Relaxed point defects in MgGeO3 (Cmcm)

Each is one defect in a periodic cell, named by the atoms that it adds and removes. Nearby atoms may have rearranged, and its site needn't be the most stable one. Unless it was free, the lattice is the bulk crystal's, which may come from another functional.

One interstitial P atom (Ge24Mg24O72P, charge -3), loosely relaxed in r2SCAN:
121
Lattice="8.4284 0 -6.9308 8.4284 0 6.9308 0 -9.3411 -6.9308" pbc="T T T"
O 7.036 -8.108 -10.773
O 9.854 -8.105 -10.808
Ge 8.444 -9.293 -10.349
Ge 11.286 -9.262 -10.273
O 8.393 -5.922 -10.067
Mg 7.081 -7.043 -8.758
O 2.849 -8.551 -8.665
Mg 4.248 -7.097 -8.736
O 5.696 -8.498 -8.629
O 8.493 -8.489 -8.629
O 11.241 -8.492 -8.597
O 14.032 -8.492 -8.604
Mg 9.873 -6.896 -8.406
O 8.263 -5.98 -7.394
O 11.485 -6.019 -7.378
O 5.539 -5.935 -7.395
Ge 6.927 -4.747 -6.967
Ge 5.74 -9.276 -6.875
Ge 8.482 -9.3 -6.918
Ge 11.24 -9.321 -6.891
Ge 13.972 -9.279 -6.862
Ge 16.732 -9.316 -6.928
Ge 9.711 -4.383 -6.822
O 5.467 -3.472 -6.552
O 1.336 -8.16 -6.525
O 9.859 -8.057 -6.48
O 4.246 -8.108 -6.446
O 7.081 -8.093 -6.437
O 12.627 -8.112 -6.412
O 15.411 -8.079 -6.429
O 8.019 -3.464 -6.412
O 11.897 -3.313 -6.196
Mg 11.247 -6.824 -5.386
Mg 2.802 -7.018 -5.259
Mg 7.016 -2.208 -5.292
Mg 8.413 -6.88 -5.223
O 4.188 -5.518 -5.23
O 6.96 -5.514 -5.19
O 12.706 -5.524 -5.161
O 8.429 -0.763 -5.153
Mg 5.597 -6.953 -5.069
Mg 14.067 -6.95 -5.065
O 9.819 -5.498 -5.092
O 5.595 -0.774 -5.113
Mg 12.739 -2.167 -4.933
O 11.359 -0.723 -4.949
Mg 9.879 -2.136 -4.705
O 2.894 -3.454 -4.079
O 5.643 -3.449 -3.966
O 9.849 -8.088 -3.868
O 14.003 -3.463 -3.936
O 8.479 -3.436 -3.863
O 4.273 -8.074 -3.796
O 7.021 -8.088 -3.848
O 12.704 -8.11 -3.828
O 11.199 -3.442 -3.773
Ge 1.387 -4.766 -3.601
Ge 11.265 -9.291 -3.467
Ge 4.243 -4.689 -3.524
Ge 12.628 -4.681 -3.487
Ge 15.421 -4.666 -3.54
Ge 7.035 -4.635 -3.514
Ge 8.46 -9.298 -3.445
Ge 9.833 -4.741 -3.423
Ge 5.638 -0.037 -3.387
O 2.824 -5.909 -3.109
O 5.619 -5.898 -3.067
O 14.071 -5.915 -3.062
O 8.375 -5.899 -3.024
O 11.274 -5.92 -2.994
O 4.204 -1.222 -3.008
O 7.06 -1.21 -2.977
O 9.825 -1.197 -2.918
O 12.73 -1.23 -2.899
Mg 2.836 -2.574 -2.295
O 1.349 -3.891 -2.084
Mg 4.231 -7.019 -1.767
Mg 7.01 -7.032 -1.823
O 4.24 -3.905 -1.796
O 7.048 -3.886 -1.787
O 15.4 -3.903 -1.803
O 8.372 -8.475 -1.738
O 9.824 -3.906 -1.736
O 12.637 -3.915 -1.748
Mg 11.251 -2.46 -1.695
Mg 8.419 -2.422 -1.727
Mg 9.85 -7.166 -1.594
Mg 5.614 -2.462 -1.507
Mg 14.038 -2.427 -1.531
O 0.618 -1.368 -0.81
O 5.694 -5.894 -0.469
O 11.207 -5.951 -0.429
O 8.463 -5.928 -0.449
O 4.563 -1.168 -0.402
O 7.164 -1.201 -0.389
O 9.867 -1.202 -0.37
O 12.572 -1.219 -0.362
O 15.191 -1.175 -0.33
P 1.973 -2.101 -0.144
Ge 4.276 -4.69 0.003
Ge 7.09 -4.712 -0.038
Ge 9.84 -4.686 -0.042
Ge 12.593 -4.72 -0.023
Ge 2.98 -0.104 -0.001
O 5.871 -3.453 0.366
O 11.207 -3.46 0.354
O 8.509 -3.449 0.359
Mg 7.071 -2.248 1.561
Mg 8.422 -6.978 1.72
O 7.047 -5.505 1.697
O 9.836 -5.52 1.663
Mg 12.66 -2.26 1.654
Mg 9.847 -2.21 1.672
O 11.264 -0.759 1.748
O 8.456 -0.742 1.745
O 5.712 -0.751 1.822
O 8.32 -3.417 2.86
Ge 5.665 -0.001 3.557
O 9.879 -1.222 3.779
O 7.085 -1.185 3.954
Mg 8.377 -2.533 4.742

One interstitial P atom (Ge24Mg24O72P, charge -1), loosely relaxed in r2SCAN:
121
Lattice="8.4284 0 -6.9308 8.4284 0 6.9308 0 -9.3411 -6.9308" pbc="T T T"
O 9.835 -8.142 -10.885
O 7.008 -8.102 -10.817
Ge 5.592 -9.337 -10.387
Ge 8.374 -9.337 -10.395
Ge 11.295 -9.338 -10.395
O 8.419 -5.86 -10.057
Mg 9.834 -7.24 -9.164
O 5.617 -8.55 -8.655
O 8.412 -8.542 -8.683
O 11.256 -8.542 -8.683
Mg 7.002 -7.064 -8.663
Mg 12.667 -7.064 -8.667
Mg 4.21 -7.088 -8.636
Ge 9.835 -5.377 -7.771
O 8 -6.026 -7.264
O 11.672 -6.028 -7.263
O 5.463 -5.91 -7.327
Ge 8.426 -9.294 -6.924
Ge 11.243 -9.294 -6.923
Ge 6.879 -4.682 -6.909
Ge 8.436 -0.034 -6.936
O 6.975 -8.155 -6.469
O 12.695 -8.155 -6.469
O 1.407 -8.137 -6.52
O 4.182 -8.133 -6.495
O 9.834 -8.087 -6.47
O 15.487 -8.132 -6.495
O 5.494 -3.423 -6.499
O 8.085 -3.431 -6.418
O 11.584 -3.436 -6.414
P 9.841 -3.898 -6.126
Mg 2.821 -6.914 -5.286
Mg 8.395 -6.832 -5.282
Mg 11.277 -6.833 -5.283
Mg 5.602 -6.917 -5.179
Mg 14.068 -6.918 -5.175
O 4.2 -5.451 -5.193
Mg 7.008 -2.274 -5.16
O 5.629 -0.798 -5.187
O 8.418 -0.792 -5.172
O 11.251 -0.793 -5.172
O 12.716 -5.45 -5.103
O 6.955 -5.449 -5.104
O 9.837 -5.337 -5.092
Mg 9.833 -2.097 -4.692
O 2.859 -3.399 -3.976
O 4.233 -8.102 -3.886
O 7.022 -8.091 -3.875
O 9.834 -8.059 -3.883
O 12.648 -8.091 -3.875
O 5.642 -3.421 -3.873
O 14.028 -3.421 -3.873
O 8.422 -3.427 -3.765
O 11.247 -3.427 -3.764
Ge 1.407 -4.605 -3.573
Ge 5.648 -9.337 -3.456
Ge 8.44 -9.299 -3.48
Ge 11.229 -9.298 -3.481
Ge 4.229 -4.651 -3.477
Ge 15.442 -4.65 -3.477
Ge 7.015 -4.672 -3.416
Ge 12.655 -4.672 -3.416
Ge 9.835 -4.664 -3.332
O 2.823 -5.861 -3.125
O 5.593 -5.898 -2.994
O 8.427 -5.903 -2.983
O 11.243 -5.903 -2.981
O 14.078 -5.897 -2.993
O 4.197 -1.214 -3.049
O 7.005 -1.224 -3.03
O 9.834 -1.176 -2.97
O 12.664 -1.224 -3.03
O 1.405 -3.74 -1.948
O 4.237 -3.874 -1.755
O 15.431 -3.873 -1.756
Mg 2.844 -2.401 -1.809
Mg 16.824 -2.401 -1.793
O 8.427 -8.553 -1.732
O 11.241 -8.554 -1.732
O 5.623 -8.549 -1.724
Mg 7.03 -7.087 -1.705
Mg 9.834 -7.111 -1.712
O 7.039 -3.881 -1.705
O 9.834 -3.851 -1.674
O 12.63 -3.881 -1.705
Mg 5.633 -2.432 -1.716
Mg 14.035 -2.431 -1.718
Mg 8.414 -2.41 -1.635
Mg 11.255 -2.41 -1.636
O 1.405 -1.231 -0.472
O 5.779 -5.91 -0.397
O 8.473 -5.908 -0.401
O 11.196 -5.908 -0.401
O 4.231 -1.223 -0.44
O 7.045 -1.22 -0.426
O 9.834 -1.189 -0.402
O 12.623 -1.22 -0.426
O 15.437 -1.221 -0.44
Ge 4.365 -4.684 0.022
Ge 7.091 -4.664 0.02
Ge 9.835 -4.661 0.011
Ge 12.58 -4.663 0.019
Ge 2.804 -0.036 -0.006
Ge 5.611 -0.01 0.008
Ge 14.057 -0.01 0.008
O 5.748 -3.423 0.431
O 8.469 -3.415 0.412
O 11.201 -3.415 0.412
Mg 8.421 -6.914 1.647
O 7.041 -5.452 1.738
O 9.836 -5.458 1.706
Mg 7.036 -2.237 1.726
Mg 9.835 -2.185 1.71
Mg 12.634 -2.237 1.725
O 5.613 -0.798 1.744
O 8.422 -0.752 1.727
O 11.248 -0.753 1.727
Mg 4.233 -2.274 1.773
O 8.383 -3.399 2.953
O 9.835 -1.191 3.844
O 7.044 -1.214 3.883

One interstitial P atom (Ge24Mg24O72P, charge +1), loosely relaxed in r2SCAN:
121
Lattice="8.4284 0 -6.9308 8.4284 0 6.9308 0 -9.3411 -6.9308" pbc="T T T"
O 9.834 -8.128 -10.854
O 7.001 -8.089 -10.801
Ge 8.37 -9.31 -10.37
Ge 11.299 -9.311 -10.37
O 8.488 -5.852 -10.014
Mg 9.835 -7.229 -9.091
O 2.81 -8.58 -8.661
O 5.608 -8.557 -8.655
O 8.412 -8.525 -8.662
O 11.257 -8.525 -8.662
Mg 4.198 -7.108 -8.653
Mg 6.984 -7.09 -8.671
Mg 12.685 -7.09 -8.673
Ge 9.834 -5.033 -7.648
O 11.351 -5.994 -7.45
O 8.32 -5.994 -7.45
O 5.585 -5.921 -7.348
Ge 5.616 -9.336 -6.922
Ge 8.428 -9.278 -6.909
Ge 11.24 -9.279 -6.91
Ge 14.052 -9.335 -6.922
Ge 6.928 -4.682 -6.922
Ge 8.433 -0.053 -6.932
O 1.406 -8.148 -6.527
O 4.189 -8.129 -6.505
O 7.002 -8.097 -6.497
O 9.835 -8.06 -6.468
O 12.666 -8.097 -6.496
O 15.48 -8.127 -6.504
O 5.524 -3.449 -6.513
O 8.11 -3.431 -6.379
O 11.563 -3.436 -6.367
P 9.846 -3.778 -5.967
Mg 2.828 -6.963 -5.309
Mg 5.619 -6.934 -5.16
Mg 14.053 -6.935 -5.157
O 4.2 -5.483 -5.2
O 7.022 -5.49 -5.185
O 12.651 -5.491 -5.184
O 15.471 -5.483 -5.201
Mg 7.005 -2.241 -5.151
O 5.614 -0.778 -5.188
O 8.412 -0.765 -5.156
O 11.255 -0.767 -5.155
Mg 8.432 -6.899 -5.131
Mg 11.241 -6.899 -5.133
O 9.839 -5.278 -5.097
Mg 9.831 -1.995 -4.578
O 2.854 -3.419 -3.983
O 4.24 -8.09 -3.87
O 7.03 -8.099 -3.87
O 9.835 -8.072 -3.874
O 12.641 -8.099 -3.869
O 5.636 -3.447 -3.891
O 14.032 -3.447 -3.892
O 8.421 -3.423 -3.75
Ge 1.406 -4.619 -3.675
O 11.249 -3.422 -3.746
Ge 8.435 -9.323 -3.472
Ge 11.234 -9.321 -3.473
Ge 4.221 -4.666 -3.486
Ge 15.449 -4.664 -3.486
Ge 5.596 -0.005 -3.451
Ge 7.018 -4.671 -3.444
Ge 12.652 -4.673 -3.443
Ge 9.835 -4.667 -3.303
O 2.753 -5.852 -3.083
O 5.603 -5.902 -3.038
O 8.425 -5.914 -3.022
O 11.246 -5.916 -3.02
O 14.068 -5.902 -3.038
O 4.199 -1.231 -3.047
O 7.004 -1.22 -3.024
O 12.665 -1.22 -3.025
O 9.834 -1.128 -2.896
O 1.404 -3.784 -1.984
Mg 2.845 -2.357 -1.866
O 15.475 -3.884 -1.75
O 5.632 -8.556 -1.724
O 8.431 -8.579 -1.731
Mg 7.043 -7.108 -1.724
Mg 9.835 -7.145 -1.69
O 4.191 -3.885 -1.748
O 7.018 -3.904 -1.714
O 12.651 -3.904 -1.712
O 9.834 -3.847 -1.669
Mg 5.619 -2.439 -1.69
Mg 14.048 -2.437 -1.695
Mg 8.396 -2.409 -1.618
Mg 11.272 -2.41 -1.618
O 1.405 -1.264 -0.461
O 5.658 -5.922 -0.418
O 8.444 -5.922 -0.43
O 11.227 -5.922 -0.429
O 4.235 -1.232 -0.423
O 7.047 -1.209 -0.406
O 9.834 -1.184 -0.365
O 12.622 -1.208 -0.407
O 15.433 -1.23 -0.422
Ge 4.315 -4.686 0.008
Ge 7.063 -4.684 0.006
Ge 9.835 -4.676 -0.009
Ge 12.608 -4.683 0.008
Ge 2.807 -0.057 -0.002
O 5.717 -3.451 0.415
O 8.456 -3.437 0.4
O 11.214 -3.436 0.401
Mg 8.415 -6.962 1.624
Mg 9.835 -2.176 1.637
O 9.835 -5.508 1.657
Mg 7.033 -2.242 1.69
Mg 12.637 -2.241 1.692
O 5.627 -0.778 1.743
O 8.42 -0.75 1.735
O 11.249 -0.75 1.735
Mg 4.236 -2.24 1.79
O 8.388 -3.42 2.945
Ge 5.647 -0.005 3.48
O 9.835 -1.221 3.849
O 7.043 -1.232 3.885
Mg 8.392 -2.356 5.088

One interstitial P atom (Ge24Mg24O72P, charge +3), loosely relaxed in r2SCAN:
121
Lattice="8.4284 0 -6.9308 8.4284 0 6.9308 0 -9.3411 -6.9308" pbc="T T T"
O 9.888 -8.191 -10.827
O 7.041 -8.121 -10.817
O 8.435 -5.93 -9.97
O 5.589 -8.593 -8.655
O 8.445 -8.561 -8.66
O 14.032 -8.561 -8.66
O 7.036 -3.912 -8.659
O 11.239 -8.507 -8.599
Mg 7.031 -7.117 -8.612
Mg 9.808 -7.059 -8.561
Mg 12.67 -7.059 -8.563
O 5.648 -5.912 -7.372
O 8.448 -5.898 -7.344
O 11.239 -5.755 -7.297
Ge 2.811 -8.61 -7.084
Ge 5.682 -9.337 -6.912
Ge 8.454 -9.34 -6.93
Ge 11.24 -9.33 -6.903
Ge 14.026 -9.34 -6.929
Ge 16.798 -9.337 -6.912
Ge 4.21 -4.751 -6.927
Ge 7.009 -4.685 -6.926
Ge 9.777 -4.599 -6.946
O 7.062 -8.115 -6.514
O 9.847 -8.087 -6.515
O 12.632 -8.087 -6.515
O 15.418 -8.115 -6.513
O 1.239 -8.007 -6.473
O 4.383 -8.008 -6.473
O 5.591 -3.458 -6.519
O 8.378 -3.452 -6.476
O 11.238 -3.18 -6.52
Mg 11.239 -6.826 -5.296
Mg 7.003 -2.257 -5.268
Mg 5.652 -6.912 -5.182
Mg 8.448 -6.891 -5.228
Mg 14.03 -6.89 -5.227
O 1.405 -5.491 -5.183
O 4.215 -5.491 -5.183
O 7.023 -5.457 -5.19
O 15.456 -5.456 -5.19
O 9.838 -5.374 -5.211
O 12.64 -5.374 -5.212
O 11.239 -1.198 -5.181
O 8.463 -0.808 -5.205
Mg 2.81 -6.864 -4.807
Mg 9.706 -2.343 -4.76
Mg 12.771 -2.342 -4.76
O 4.161 -8.191 -3.896
O 7.007 -8.121 -3.887
O 9.796 -8.096 -3.935
O 12.68 -8.096 -3.935
O 2.811 -3.487 -3.948
O 5.616 -3.446 -3.882
O 8.413 -3.458 -3.826
O 11.239 -3.459 -3.835
O 14.064 -3.458 -3.827
Ge 11.238 -9.286 -3.559
Ge 1.378 -4.694 -3.472
Ge 4.244 -4.694 -3.472
Ge 7.014 -4.689 -3.457
Ge 15.464 -4.689 -3.457
Ge 5.63 -0.011 -3.491
Ge 9.835 -4.691 -3.447
Ge 12.642 -4.691 -3.448
Ge 8.413 0.001 -3.449
Ge 11.239 -0.003 -3.289
O 8.428 -5.922 -3.074
O 11.239 -5.919 -3.098
O 14.05 -5.922 -3.074
O 7.022 -1.239 -3.052
O 2.811 -5.905 -3.002
O 5.613 -5.931 -3.039
O 4.179 -1.182 -3.047
O 9.837 -1.239 -3.006
O 12.64 -1.239 -3.006
Mg 2.811 -2.496 -2.251
Mg 9.749 -7.014 -1.983
Mg 12.728 -7.014 -1.983
O 11.238 -8.299 -1.888
O 1.414 -3.869 -1.753
O 4.206 -3.87 -1.753
Mg 5.645 -2.447 -1.811
Mg 16.833 -2.446 -1.812
O 8.459 -8.593 -1.725
Mg 7.018 -7.117 -1.68
O 7.013 -3.912 -1.728
O 9.832 -3.94 -1.72
O 12.645 -3.94 -1.72
Mg 8.426 -2.473 -1.65
Mg 11.239 -2.505 -1.579
Mg 14.052 -2.473 -1.648
O 1.359 -1.485 -0.457
O 4.261 -1.486 -0.457
O 11.239 -5.97 -0.438
O 5.602 -5.899 -0.413
O 8.401 -5.912 -0.442
O 7.031 -1.238 -0.416
O 9.848 -1.236 -0.412
O 12.631 -1.236 -0.412
O 15.448 -1.238 -0.416
Ge 9.839 -4.751 0.003
Ge 7.04 -4.684 0.005
Ge 4.273 -4.6 -0.016
P 2.81 -1.407 0.2
O 8.458 -3.458 0.412
O 11.239 -3.489 0.396
O 5.672 -3.452 0.454
Mg 9.827 -2.278 1.624
Mg 12.651 -2.277 1.625
Mg 8.397 -6.912 1.748
Mg 7.048 -2.257 1.663
O 5.587 -0.808 1.725
O 8.439 -0.798 1.72
O 11.239 -0.802 1.713
O 14.04 -0.798 1.72
O 8.434 -3.446 3.049
Ge 8.418 -0.011 3.439
Ge 5.635 0.001 3.482
O 7.027 -1.239 3.878
O 9.87 -1.181 3.884

One interstitial P atom (Ge24Mg24O72P, charge +5), loosely relaxed in r2SCAN:
121
Lattice="8.4284 0 -6.9308 8.4284 0 6.9308 0 -9.3411 -6.9308" pbc="T T T"
O 7.03 -8.124 -10.803
O 9.884 -8.166 -10.737
Ge 8.407 -9.333 -10.362
Ge 11.238 -9.32 -10.142
O 8.438 -5.921 -9.978
O 7.027 -3.922 -8.665
O 5.56 -8.596 -8.645
O 8.423 -8.574 -8.641
O 14.054 -8.574 -8.641
Mg 7.009 -7.126 -8.582
Mg 9.787 -7.08 -8.565
Mg 12.69 -7.08 -8.563
O 11.239 -8.492 -8.547
O 5.646 -5.935 -7.361
O 8.433 -5.916 -7.354
O 11.24 -5.755 -7.291
Ge 2.813 -7.9 -7.11
Ge 9.752 -4.642 -6.964
Ge 5.664 -9.328 -6.904
Ge 16.817 -9.33 -6.903
Ge 4.262 -4.76 -6.918
Ge 7.009 -4.684 -6.935
O 7.041 -8.121 -6.504
O 9.835 -8.101 -6.503
O 12.644 -8.102 -6.503
O 15.44 -8.12 -6.503
O 5.6 -3.457 -6.522
O 8.407 -3.434 -6.516
O 11.234 -3.185 -6.481
O 1.277 -8.106 -6.328
O 4.348 -8.106 -6.327
Mg 11.24 -6.828 -5.352
Mg 8.435 -6.9 -5.265
Mg 14.043 -6.899 -5.263
Mg 7.034 -2.26 -5.286
O 11.237 -1.053 -5.313
O 1.429 -5.519 -5.185
O 4.193 -5.52 -5.185
O 7.029 -5.441 -5.203
O 9.833 -5.378 -5.226
O 12.644 -5.377 -5.226
O 5.633 -0.813 -5.218
O 8.477 -0.803 -5.199
Mg 5.661 -6.901 -5.142
Mg 16.817 -6.9 -5.148
Mg 9.72 -2.275 -4.682
Mg 12.756 -2.276 -4.689
Mg 2.809 -6.866 -4.6
O 9.814 -8.146 -3.953
O 12.663 -8.147 -3.953
O 2.812 -3.493 -3.964
O 7.019 -8.125 -3.874
O 5.614 -3.444 -3.885
O 11.239 -3.436 -3.852
O 4.164 -8.166 -3.806
O 8.418 -3.449 -3.834
O 14.059 -3.447 -3.833
Ge 1.374 -4.679 -3.463
Ge 4.249 -4.68 -3.463
Ge 7.01 -4.686 -3.466
Ge 9.831 -4.679 -3.471
Ge 12.647 -4.678 -3.47
Ge 15.467 -4.685 -3.466
Ge 5.647 -0.043 -3.499
Ge 5.641 -9.334 -3.432
O 8.421 -5.916 -3.105
O 11.239 -5.923 -3.129
O 14.056 -5.916 -3.105
O 4.196 -1.209 -3.08
O 5.611 -5.923 -3.047
O 7.036 -1.249 -3.045
O 9.856 -1.221 -2.993
O 12.621 -1.221 -2.996
O 2.811 -5.86 -2.94
Mg 2.813 -2.475 -2.291
Mg 9.729 -7.086 -2.247
Mg 12.748 -7.086 -2.249
O 11.238 -8.361 -1.847
Mg 5.666 -2.447 -1.809
Mg 16.814 -2.446 -1.799
O 8.487 -8.595 -1.714
O 9.841 -3.977 -1.721
O 12.636 -3.976 -1.721
O 7.023 -3.922 -1.734
O 1.422 -3.84 -1.736
O 4.2 -3.84 -1.736
Mg 7.04 -7.126 -1.649
Mg 8.434 -2.484 -1.642
Mg 14.044 -2.483 -1.646
Mg 11.239 -2.531 -1.54
O 11.241 -6.083 -0.469
O 1.525 -1.288 -0.515
O 4.075 -1.286 -0.525
O 5.617 -5.916 -0.422
O 8.405 -5.934 -0.429
O 9.842 -1.256 -0.409
O 12.636 -1.254 -0.41
O 6.986 -1.246 -0.415
O 15.493 -1.246 -0.414
Ge 9.79 -4.759 0.013
Ge 7.039 -4.681 -0.004
Ge 4.299 -4.641 -0.034
Ge 8.443 -0.014 0.007
Ge 11.239 -0.005 0.043
Ge 14.038 -0.013 0.006
P 2.804 -1.632 0.223
O 11.24 -3.583 0.369
O 8.45 -3.458 0.408
O 5.64 -3.431 0.416
Mg 9.803 -2.292 1.639
Mg 12.676 -2.291 1.639
O 7.021 -5.439 1.728
Mg 7.016 -2.26 1.65
O 11.239 -0.85 1.697
O 5.572 -0.804 1.728
O 8.418 -0.813 1.714
O 8.436 -3.444 3.045
Ge 11.238 -0.009 3.337
Ge 8.403 -0.043 3.433
O 7.013 -1.248 3.885
O 9.856 -1.209 3.855

One interstitial P atom (Ge24Mg24O72P, charge -2, atomic moments summing to 0.8 μB), loosely relaxed in r2SCAN:
121
Lattice="8.4284 0 -6.9308 8.4284 0 6.9308 0 -9.3411 -6.9308" pbc="T T T"
O 7.03 -8.106 -10.787
O 9.837 -8.081 -10.785
Ge 8.429 -9.294 -10.343
Ge 11.275 -9.231 -10.265
O 8.379 -5.933 -10.057
Mg 7.062 -7.042 -8.772
O 2.844 -8.587 -8.671
Mg 4.234 -7.12 -8.715
O 5.696 -8.49 -8.648
O 8.477 -8.48 -8.626
O 11.249 -8.462 -8.588
O 14.036 -8.492 -8.611
Mg 12.668 -7 -8.626
Mg 9.857 -6.953 -8.535
O 5.566 -5.94 -7.405
O 8.401 -5.883 -7.389
O 11.299 -5.81 -7.326
Ge 6.913 -4.733 -6.966
Ge 5.741 -9.264 -6.887
Ge 8.487 -9.284 -6.907
Ge 11.244 -9.303 -6.881
Ge 13.997 -9.274 -6.871
Ge 9.667 -4.477 -6.912
O 1.355 -8.192 -6.53
O 4.255 -8.114 -6.464
O 7.093 -8.061 -6.453
O 15.441 -8.095 -6.458
O 9.866 -8.047 -6.473
O 5.481 -3.469 -6.546
O 8.065 -3.499 -6.454
O 12.627 -8.061 -6.449
O 11.943 -3.216 -6.178
Mg 2.8 -7.049 -5.307
Mg 11.231 -6.809 -5.318
Mg 7.026 -2.209 -5.333
O 4.179 -5.52 -5.231
O 6.959 -5.512 -5.208
O 12.695 -5.48 -5.185
O 9.812 -5.414 -5.184
Mg 5.593 -6.957 -5.079
Mg 8.42 -6.881 -5.143
Mg 14.054 -6.937 -5.093
O 5.601 -0.76 -5.131
O 8.425 -0.765 -5.139
O 11.335 -0.696 -4.933
Mg 12.718 -2.123 -4.806
Mg 9.848 -2.106 -4.664
O 2.838 -3.479 -4.032
O 5.616 -3.452 -3.96
O 9.841 -8.087 -3.872
O 14.013 -3.454 -3.937
O 8.455 -3.421 -3.876
O 4.276 -8.067 -3.798
O 7.036 -8.087 -3.845
O 12.685 -8.103 -3.847
O 11.208 -3.42 -3.778
Ge 1.38 -4.772 -3.591
Ge 11.26 -9.302 -3.473
Ge 4.227 -4.704 -3.514
Ge 9.826 -4.7 -3.451
Ge 12.626 -4.674 -3.482
Ge 15.414 -4.675 -3.545
Ge 7.026 -4.635 -3.522
Ge 5.67 -9.327 -3.379
Ge 8.458 -9.327 -3.444
Ge 5.63 -0.029 -3.402
O 2.819 -5.919 -3.073
O 5.625 -5.895 -3.069
O 8.401 -5.898 -3.077
O 11.243 -5.916 -3.055
O 14.048 -5.914 -3.079
O 4.2 -1.236 -3.042
O 7.043 -1.21 -2.969
O 9.819 -1.181 -2.893
O 12.722 -1.215 -2.896
Mg 2.81 -2.553 -2.261
O 1.322 -3.963 -1.993
Mg 7.032 -7.064 -1.826
O 4.234 -3.894 -1.786
O 7.053 -3.902 -1.793
O 15.387 -3.918 -1.808
O 8.391 -8.521 -1.741
O 9.824 -3.908 -1.739
O 12.633 -3.916 -1.745
Mg 8.42 -2.421 -1.696
Mg 11.243 -2.449 -1.661
Mg 9.854 -7.193 -1.602
Mg 5.633 -2.45 -1.571
Mg 14.034 -2.421 -1.554
O 0.713 -1.446 -0.747
O 11.219 -5.953 -0.454
O 5.643 -5.905 -0.467
O 8.458 -5.941 -0.476
O 4.59 -1.159 -0.462
O 7.174 -1.191 -0.381
O 9.874 -1.194 -0.363
O 12.581 -1.197 -0.36
O 15.211 -1.194 -0.344
Ge 7.088 -4.727 -0.053
Ge 9.842 -4.698 -0.043
Ge 12.598 -4.72 -0.02
Ge 4.307 -4.625 0.018
P 2.115 -2.334 0.002
Ge 2.987 -0.178 -0.009
Ge 16.775 -0.039 -0.014
O 5.873 -3.466 0.352
O 8.504 -3.463 0.367
O 11.212 -3.465 0.37
Mg 7.053 -2.239 1.557
Mg 8.418 -7.002 1.697
O 7.048 -5.509 1.686
O 9.835 -5.539 1.662
Mg 9.842 -2.212 1.665
Mg 12.663 -2.244 1.684
O 11.261 -0.753 1.746
O 8.452 -0.745 1.749
O 5.7 -0.74 1.815
O 8.361 -3.444 2.901
O 9.875 -1.24 3.783
O 7.07 -1.205 3.944
Mg 8.37 -2.534 4.806

One interstitial P atom (Ge24Mg24O72P, atomic moments summing to 0.8 μB), loosely relaxed in r2SCAN:
121
Lattice="8.4284 0 -6.9308 8.4284 0 6.9308 0 -9.3411 -6.9308" pbc="T T T"
O 9.835 -8.133 -10.879
O 7.006 -8.095 -10.813
Ge 8.373 -9.324 -10.389
Ge 11.297 -9.325 -10.388
O 8.458 -5.852 -10.012
Mg 9.835 -7.232 -9.145
O 2.811 -8.566 -8.666
O 5.612 -8.555 -8.656
O 8.414 -8.529 -8.678
O 11.254 -8.529 -8.678
Mg 6.989 -7.08 -8.651
Mg 12.681 -7.081 -8.654
Mg 4.205 -7.097 -8.642
Ge 9.836 -5.222 -7.724
O 8.127 -6.006 -7.326
O 11.545 -6.008 -7.325
O 5.519 -5.914 -7.327
Ge 8.427 -9.286 -6.923
Ge 11.241 -9.285 -6.923
Ge 6.902 -4.685 -6.91
Ge 8.436 -0.042 -6.938
O 1.406 -8.142 -6.525
O 4.184 -8.133 -6.503
O 6.985 -8.127 -6.487
O 9.834 -8.059 -6.487
O 12.683 -8.126 -6.487
O 15.485 -8.132 -6.502
O 5.508 -3.433 -6.5
O 8.105 -3.433 -6.411
O 11.566 -3.439 -6.403
P 9.842 -3.854 -6.069
Mg 2.822 -6.939 -5.306
Mg 5.607 -6.924 -5.157
Mg 8.411 -6.856 -5.22
Mg 11.261 -6.857 -5.223
Mg 14.064 -6.925 -5.155
O 4.194 -5.467 -5.188
O 15.477 -5.467 -5.188
Mg 7.008 -2.262 -5.16
O 5.624 -0.79 -5.188
O 8.418 -0.784 -5.167
O 11.25 -0.785 -5.167
O 6.978 -5.464 -5.135
O 12.694 -5.465 -5.135
O 9.837 -5.314 -5.095
Mg 9.833 -2.065 -4.655
O 2.854 -3.407 -3.978
O 4.235 -8.096 -3.882
O 7.024 -8.093 -3.876
O 9.834 -8.063 -3.89
O 12.646 -8.093 -3.876
O 5.637 -3.435 -3.876
O 14.032 -3.435 -3.877
O 8.418 -3.427 -3.76
O 11.251 -3.428 -3.758
Ge 1.406 -4.605 -3.62
Ge 8.437 -9.309 -3.48
Ge 11.231 -9.306 -3.481
Ge 4.222 -4.658 -3.475
Ge 15.449 -4.657 -3.475
Ge 5.593 -0.001 -3.454
Ge 7.015 -4.673 -3.426
Ge 12.655 -4.674 -3.425
Ge 9.834 -4.663 -3.321
O 2.784 -5.851 -3.081
O 4.197 -1.221 -3.051
O 5.594 -5.901 -3.007
O 8.427 -5.909 -2.999
O 11.242 -5.908 -2.997
O 14.077 -5.901 -3.007
O 7.007 -1.223 -3.029
O 9.835 -1.161 -2.952
O 12.662 -1.224 -3.03
O 1.405 -3.764 -1.957
Mg 2.844 -2.383 -1.83
O 5.628 -8.555 -1.726
O 8.429 -8.566 -1.736
Mg 7.036 -7.098 -1.712
Mg 9.834 -7.128 -1.704
O 4.218 -3.88 -1.749
O 7.029 -3.893 -1.705
O 9.834 -3.851 -1.672
O 12.641 -3.894 -1.705
O 15.448 -3.881 -1.75
Mg 5.628 -2.437 -1.699
Mg 14.04 -2.437 -1.702
Mg 8.405 -2.412 -1.635
Mg 11.264 -2.413 -1.635
O 1.405 -1.245 -0.474
O 5.725 -5.915 -0.397
O 8.46 -5.913 -0.412
O 11.211 -5.913 -0.412
O 4.232 -1.228 -0.435
O 7.046 -1.215 -0.421
O 9.834 -1.184 -0.392
O 12.622 -1.215 -0.421
O 15.436 -1.227 -0.434
Ge 4.342 -4.687 0.02
Ge 7.077 -4.673 0.019
Ge 9.835 -4.668 0.002
Ge 12.594 -4.673 0.018
Ge 2.804 -0.045 -0.008
Ge 5.613 -0.004 0.009
Ge 14.055 -0.003 0.009
O 5.734 -3.434 0.429
O 8.464 -3.425 0.412
O 11.207 -3.426 0.412
Mg 8.42 -6.939 1.627
O 9.836 -5.481 1.689
Mg 7.036 -2.235 1.714
Mg 9.835 -2.171 1.66
Mg 12.633 -2.235 1.714
O 5.617 -0.79 1.743
O 8.421 -0.744 1.726
O 11.248 -0.744 1.726
Mg 4.233 -2.263 1.776
O 8.387 -3.407 2.952
Ge 5.648 -0.001 3.476
O 9.835 -1.204 3.842
O 7.043 -1.222 3.882
Mg 8.395 -2.385 5.119
